Relaxed structures: P42/mnm MgTa2O6(101) on R-3c Al2O3(01-12)

1 cell of MgTa2O6(101) on 2 of Al2O3(01-12), with [010] along [2-1-10]; the film is strained by +0.9% and −0.8% in the plane and +0.0% along its normal. The learned potential PET-MAD placed the film on the substrate, for up to three pairs of terminations. DFT then relaxed up to 6 Å on each side of the interface, with the rest of the substrate held and the rest of the film rigid, and the same atoms of each slab alone.

The interface (40 Al, 10 Mg, 120 O and 20 Ta atoms), relaxed in r2SCAN+rVV10:
190
Lattice="4.7491 0 0 0 10.229 0 0 0 51.84" pbc="T T F"
O 3.141 1.017 6.661
O 3.983 3.575 6.662
O 3.141 6.132 6.661
O 3.983 8.689 6.662
Al 4.614 0.123 7.069
Al 2.51 2.68 7.069
Al 4.614 5.237 7.069
Al 2.51 7.795 7.069
O 0.93 1.597 7.575
O 1.445 4.154 7.575
O 0.93 6.712 7.575
O 1.445 9.268 7.575
Al 2.357 0.474 8.35
Al 0.019 3.032 8.351
Al 2.357 5.589 8.35
Al 0.019 8.146 8.351
O 3.11 2.291 8.8
O 4.014 4.849 8.8
O 3.11 7.406 8.8
O 4.014 9.964 8.8
O 1.638 0.562 10.076
O 0.736 3.118 10.077
O 1.638 5.676 10.076
O 0.736 8.232 10.077
Al 2.376 2.348 10.462
Al 4.748 4.905 10.463
Al 2.376 7.463 10.462
Al 4.748 10.02 10.463
O 3.829 1.233 11.17
O 3.295 3.791 11.17
O 3.829 6.348 11.17
O 3.295 8.905 11.17
Al 2.375 0.119 11.878
Al 0 2.676 11.878
Al 2.375 5.233 11.878
Al 0 7.79 11.878
O 1.647 1.909 12.233
O 0.727 4.466 12.233
O 1.647 7.023 12.233
O 0.727 9.58 12.233
O 3.102 0.206 13.579
O 4.022 2.763 13.579
O 3.102 5.32 13.579
O 4.022 7.878 13.579
Al 2.375 1.996 13.934
Al 0 4.553 13.934
Al 2.375 7.11 13.934
Al 0 9.668 13.934
O 0.92 0.881 14.642
O 1.454 3.438 14.642
O 0.92 5.995 14.642
O 1.454 8.553 14.642
Al 0 2.323 15.35
Al 2.375 4.881 15.35
Al 0 7.438 15.35
Al 2.375 9.995 15.35
O 3.102 1.556 15.705
O 4.022 4.114 15.705
O 3.102 6.671 15.705
O 4.022 9.228 15.705
O 0.727 2.411 17.051
O 1.647 4.968 17.051
O 0.727 7.525 17.051
O 1.647 10.082 17.051
Al 2.375 1.643 17.406
Al 0 4.201 17.406
Al 2.375 6.758 17.406
Al 0 9.315 17.406
O 3.836 0.532 18.094
O 3.302 3.096 18.127
O 3.825 5.634 18.131
O 3.295 8.19 18.107
Al 4.748 1.976 18.846
Al 4.737 7.083 18.822
Al 2.368 9.648 18.796
Al 2.389 4.517 18.854
O 1.647 1.212 19.172
O 0.747 3.781 19.226
O 1.644 6.32 19.16
O 0.736 8.841 19.191
O 3.106 9.685 20.423
O 4.017 2.068 20.508
O 4.048 7.104 20.548
O 3.149 4.691 20.645
Al 2.351 6.427 20.795
Al 2.354 1.305 20.9
Al 4.732 8.987 20.879
Al 0.052 3.845 20.986
O 0.924 0.143 21.547
O 1.465 2.741 21.653
O 1.046 5.375 21.682
O 1.572 7.809 21.749
Al 2.514 9.349 22.182
Al 4.639 1.518 22.331
Al 2.44 4.084 22.394
Al 0.089 6.892 22.389
O 3.043 0.778 22.529
O 4.041 8.513 22.537
O 4.073 3.377 22.662
O 3.962 6.109 23.674
O 0.401 1.301 24.006
O 1.911 4.546 24.028
Mg 0.522 3.28 24.43
Ta 3.014 5.684 25.259
O 4.535 9.087 25.423
O 1.867 7.178 25.494
O 3.948 3.902 25.624
Ta 0.519 0.609 25.768
O 1.656 2.233 25.883
O 4.316 6.37 26.6
O 3.925 1.279 26.814
Ta 0.621 7.999 26.796
O 1.985 4.783 26.934
O 1.645 9.777 26.959
Ta 2.887 3.135 27.065
O 3.99 8.598 28.177
Mg 2.985 0.25 28.345
O 4.396 3.551 28.266
Mg 0.586 5.399 28.306
O 1.594 7.224 28.35
O 2.046 2.081 28.516
O 4.472 0.897 29.613
O 3.879 6.014 29.595
Ta 0.613 2.672 29.738
Ta 3 7.793 29.663
O 1.575 4.378 29.901
O 2.033 9.492 29.899
O 3.949 3.362 30.923
O 4.408 8.475 30.92
Ta 2.988 5.067 31.118
Ta 0.618 10.182 31.118
O 1.515 1.721 31.213
O 2.092 6.835 31.214
O 3.944 0.524 32.388
O 4.412 5.639 32.388
Mg 2.99 2.379 32.507
Mg 0.616 7.491 32.506
O 2.037 4.229 32.623
O 1.569 9.341 32.624
O 4.467 3.032 33.797
O 3.889 8.146 33.798
Ta 0.615 4.803 33.894
Ta 2.992 9.916 33.892
O 2.033 1.393 34.087
O 1.575 6.508 34.089
O 4.408 0.376 35.108
O 3.949 5.492 35.111
Ta 0.618 2.083 35.306
Ta 2.988 7.198 35.306
O 1.515 3.851 35.401
O 2.092 8.966 35.402
O 3.944 2.655 36.576
O 4.412 7.769 36.576
Mg 2.99 4.509 36.695
Mg 0.616 9.621 36.694
O 1.569 1.242 36.812
O 2.037 6.359 36.812
O 3.889 0.047 37.986
O 4.467 5.162 37.985
Ta 2.992 1.818 38.08
Ta 0.615 6.933 38.082
O 2.033 3.523 38.276
O 1.575 8.638 38.277
O 4.408 2.506 39.296
O 3.949 7.622 39.299
Ta 0.618 4.213 39.494
Ta 2.988 9.328 39.494
O 2.094 0.87 39.585
O 1.505 5.985 39.591
O 4.425 9.896 40.73
O 3.965 4.769 40.8
Mg 0.577 1.549 40.864
Mg 2.945 6.567 40.864
O 2.038 8.443 40.948
O 1.6 3.39 41.007
O 4.382 7.297 42.138
Ta 0.653 9.034 42.225
O 3.981 2.161 42.262
O 1.599 0.541 42.366
Ta 3.011 3.883 42.356
O 2.062 5.618 42.649
O 4.127 9.825 43.437
O 4.39 4.635 43.534
Ta 2.82 1.141 43.644
Ta 0.416 6.329 43.564
O 1.611 8.089 43.62
O 2.186 2.924 43.853
Mg 3.14 8.653 44.771
O 4.3 7.084 45.002
O 2.455 0.251 45.19

The strained slab of P42/mnm MgTa2O6(101) alone (10 Mg, 60 O and 20 Ta atoms), relaxed in r2SCAN+rVV10:
90
Lattice="4.7491 0 0 0 10.229 0 0 0 34.56" pbc="T T F"
O 0.085 1.499 6.682
O 1.905 4.909 6.868
Mg 0.759 3.332 7.101
O 4.558 9.06 8.019
Ta 0.456 0.615 8.23
O 3.981 3.909 8.253
Ta 2.805 5.638 8.293
O 1.751 2.17 8.443
O 2.027 7.342 8.357
O 4.438 6.367 9.237
O 3.977 1.228 9.493
Ta 0.64 8.094 9.5
O 1.604 9.827 9.616
Ta 3.023 2.954 9.673
O 2.015 4.701 9.732
O 4.419 3.533 10.928
O 3.973 8.601 10.858
Mg 2.962 0.217 11.013
Mg 0.569 5.414 11.012
O 1.578 7.218 11.079
O 2.052 2.098 11.152
O 4.473 0.897 12.291
O 3.87 6.003 12.277
Ta 2.982 7.782 12.35
Ta 0.623 2.668 12.418
O 1.573 4.372 12.583
O 2.031 9.486 12.581
O 3.948 3.355 13.605
O 4.407 8.469 13.602
Ta 2.986 5.061 13.8
Ta 0.617 10.175 13.8
O 1.514 1.714 13.895
O 2.091 6.829 13.896
O 3.943 0.518 15.07
O 4.411 5.633 15.07
Mg 2.988 2.372 15.189
Mg 0.615 7.485 15.188
O 2.035 4.223 15.306
O 1.568 9.334 15.306
O 4.466 3.026 16.479
O 3.888 8.139 16.48
Ta 0.614 4.797 16.576
Ta 2.99 9.91 16.574
O 2.031 1.387 16.77
O 1.573 6.502 16.771
O 4.407 0.37 17.79
O 3.948 5.485 17.793
Ta 0.617 2.076 17.988
Ta 2.986 7.191 17.988
O 1.514 3.844 18.083
O 2.091 8.959 18.084
O 3.943 2.648 19.258
O 4.411 7.763 19.258
Mg 2.988 4.503 19.377
Mg 0.615 9.615 19.376
O 1.568 1.235 19.494
O 2.035 6.353 19.494
O 3.888 0.041 20.668
O 4.466 5.156 20.667
Ta 2.99 1.811 20.762
Ta 0.614 6.927 20.764
O 2.031 3.517 20.958
O 1.573 8.632 20.959
O 4.407 2.5 21.978
O 3.948 7.615 21.981
Ta 0.617 4.207 22.176
Ta 2.986 9.321 22.176
O 2.093 0.863 22.267
O 1.503 5.979 22.273
O 4.423 9.89 23.412
Mg 0.575 1.542 23.546
O 3.964 4.762 23.482
Mg 2.944 6.56 23.547
O 2.037 8.436 23.63
O 1.599 3.384 23.689
O 4.381 7.29 24.82
O 3.98 2.154 24.944
Ta 0.652 9.027 24.907
O 1.597 0.534 25.048
Ta 3.01 3.877 25.038
O 2.06 5.612 25.331
O 4.126 9.818 26.119
O 4.389 4.628 26.216
Ta 0.415 6.322 26.246
Ta 2.818 1.135 26.326
O 1.61 8.083 26.302
O 2.184 2.917 26.535
Mg 3.138 8.647 27.453
O 4.298 7.078 27.684
O 2.454 0.244 27.872
